Relaxed structures: Fm-3m PbTe(110) on Pnma Sb2S3(100)

3 cells of PbTe(110) on 2 of Sb2S3(100), with [1-1-2] along [010]; the film is strained by −0.5% and −3.7% in the plane and +1.4% along its normal. The learned potential PET-MAD placed the film on the substrate, for up to three pairs of terminations. DFT then relaxed up to 6 Å on each side of the interface, with the rest of the substrate held and the rest of the film rigid, and the same atoms of each slab alone.

The interface (30 Pb, 48 S, 32 Sb and 30 Te atoms), relaxed in r2SCAN+rVV10:
140
Lattice="7.6777 0 0 0 11.2201 0 0 0 60.48" pbc="T T F"
S 0.951 2.081 7.499
S 4.79 2.081 7.499
Sb 2.872 0.428 8.188
Sb 6.71 0.428 8.188
S 2.871 4.945 8.24
S 6.71 4.945 8.24
S 0.956 9.772 9.315
S 4.794 9.772 9.315
Sb 0.952 3.829 9.427
Sb 4.791 3.829 9.427
Sb 2.875 7.598 10.176
Sb 6.714 7.598 10.176
S 2.875 1.307 10.459
S 6.713 1.307 10.459
S 0.954 6.249 11.21
S 4.793 6.249 11.21
Sb 0.949 10.801 11.551
Sb 4.788 10.801 11.551
S 2.873 9.023 12.227
S 6.712 9.023 12.227
S 0.96 3.47 13.229
S 4.799 3.47 13.229
Sb 2.879 5.224 13.882
Sb 6.718 5.224 13.882
S 2.879 0.681 14.153
S 6.718 0.681 14.153
S 0.96 6.979 15.002
S 4.799 6.979 15.002
Sb 0.96 1.948 15.247
Sb 4.799 1.948 15.247
Sb 2.879 9.272 15.902
Sb 6.718 9.272 15.902
S 2.879 4.241 16.147
S 6.718 4.241 16.147
S 0.96 10.539 16.996
S 4.799 10.539 16.996
Sb 0.96 5.997 17.268
Sb 4.799 5.997 17.268
S 2.879 7.751 17.92
S 6.718 7.751 17.92
S 0.96 2.14 18.951
S 4.799 2.14 18.951
Sb 2.879 0.387 19.603
Sb 6.718 0.387 19.603
S 2.879 4.929 19.875
S 6.718 4.929 19.875
S 0.96 9.851 20.723
S 4.799 9.851 20.723
Sb 0.96 3.662 20.968
Sb 4.799 3.662 20.968
Sb 2.879 7.558 21.624
Sb 6.718 7.558 21.624
S 2.879 1.369 21.869
S 6.718 1.369 21.869
S 0.96 6.291 22.717
S 4.799 6.291 22.717
Sb 0.96 10.834 22.989
Sb 4.799 10.834 22.989
S 2.879 9.08 23.642
S 6.718 9.08 23.642
S 4.792 3.419 24.628
S 0.924 3.463 24.675
Sb 6.669 5.176 25.277
Sb 2.812 5.323 25.328
S 2.84 0.702 25.617
S 6.725 0.657 25.67
S 0.953 6.948 26.34
S 4.757 6.988 26.444
Sb 0.961 1.996 26.711
Sb 4.771 2.025 26.68
Sb 2.856 9.374 27.37
Sb 6.708 9.544 27.354
S 6.644 4.211 27.549
S 2.893 4.229 27.557
S 4.764 10.588 28.525
S 0.966 10.603 28.599
Sb 0.971 6.02 28.663
Sb 4.762 6.029 28.688
S 2.811 7.739 29.323
S 6.734 7.72 29.272
Te 7.064 1.649 31.801
Te 1.94 5.374 31.903
Pb 1.9 10.984 31.956
Pb 4.499 3.515 32.073
Te 4.538 9.161 32.077
Pb 7.005 7.329 32.223
Pb 0.626 3.468 34.013
Te 3.207 1.634 34.117
Pb 3.225 7.282 34.118
Pb 5.81 11.064 34.081
Te 5.734 5.316 34.237
Te 0.724 9.217 34.21
Te 7.061 1.658 36.589
Pb 4.501 3.528 36.589
Te 1.942 5.398 36.589
Pb 7.061 7.268 36.589
Te 4.501 9.138 36.589
Pb 1.942 11.008 36.589
Te 3.222 1.658 38.922
Pb 0.662 3.528 38.922
Te 5.781 5.398 38.922
Pb 3.222 7.268 38.922
Te 0.662 9.138 38.922
Pb 5.781 11.008 38.922
Te 7.061 1.658 41.255
Pb 4.501 3.528 41.255
Te 1.942 5.398 41.255
Pb 7.061 7.268 41.255
Te 4.501 9.138 41.255
Pb 1.942 11.008 41.255
Te 3.222 1.658 43.588
Pb 0.662 3.528 43.588
Te 5.781 5.398 43.588
Pb 3.222 7.268 43.588
Te 0.662 9.138 43.588
Pb 5.781 11.008 43.588
Te 7.061 1.658 45.921
Pb 4.501 3.528 45.921
Te 1.942 5.398 45.921
Pb 7.061 7.268 45.921
Te 4.501 9.138 45.921
Pb 1.942 11.008 45.921
Te 3.222 1.658 48.254
Pb 0.662 3.528 48.254
Te 5.781 5.398 48.254
Pb 3.222 7.268 48.254
Te 0.662 9.138 48.254
Pb 5.781 11.008 48.254
Te 7.061 1.653 50.68
Te 1.943 5.394 50.68
Te 4.502 9.133 50.68
Pb 4.508 3.532 50.837
Pb 7.067 7.272 50.837
Pb 1.949 11.012 50.837
Pb 0.669 3.522 52.773
Pb 3.229 7.262 52.773
Pb 5.788 11.002 52.773
Te 3.228 1.657 52.976
Te 5.787 5.396 52.976
Te 0.669 9.137 52.976

The strained slab of Fm-3m PbTe(110) alone (30 Pb and 30 Te atoms), relaxed in r2SCAN+rVV10:
60
Lattice="7.6777 0 0 0 11.2201 0 0 0 34.56" pbc="T T F"
Te 7.031 1.666 6.741
Te 1.913 5.406 6.742
Te 4.472 9.146 6.741
Pb 4.52 3.491 6.972
Pb 7.08 7.23 6.972
Pb 1.961 10.971 6.972
Pb 0.637 3.531 8.878
Pb 3.197 7.272 8.877
Pb 5.756 11.012 8.878
Te 3.185 1.662 9.044
Te 5.744 5.402 9.044
Te 0.625 9.143 9.044
Te 7.028 1.662 11.442
Pb 4.469 3.532 11.442
Te 1.91 5.402 11.442
Pb 7.028 7.272 11.442
Te 4.469 9.142 11.442
Pb 1.91 11.012 11.442
Te 3.189 1.662 13.775
Pb 0.63 3.532 13.775
Te 5.749 5.402 13.775
Pb 3.189 7.272 13.775
Te 0.63 9.142 13.775
Pb 5.749 11.012 13.775
Te 7.028 1.662 16.108
Pb 4.469 3.532 16.108
Te 1.91 5.402 16.108
Pb 7.028 7.272 16.108
Te 4.469 9.142 16.108
Pb 1.91 11.012 16.108
Te 3.189 1.662 18.441
Pb 0.63 3.532 18.441
Te 5.749 5.402 18.441
Pb 3.189 7.272 18.441
Te 0.63 9.142 18.441
Pb 5.749 11.012 18.441
Te 7.028 1.662 20.773
Pb 4.469 3.532 20.773
Te 1.91 5.402 20.773
Pb 7.028 7.272 20.773
Te 4.469 9.142 20.773
Pb 1.91 11.012 20.773
Te 3.189 1.662 23.106
Pb 0.63 3.532 23.106
Te 5.749 5.402 23.106
Pb 3.189 7.272 23.106
Te 0.63 9.142 23.106
Pb 5.749 11.012 23.106
Te 7.029 1.657 25.532
Te 1.91 5.397 25.532
Te 4.47 9.137 25.532
Pb 4.475 3.536 25.69
Pb 7.035 7.276 25.69
Pb 1.916 11.016 25.69
Pb 0.637 3.526 27.626
Pb 3.196 7.266 27.626
Pb 5.756 11.006 27.626
Te 3.196 1.661 27.828
Te 5.755 5.401 27.828
Te 0.636 9.141 27.828
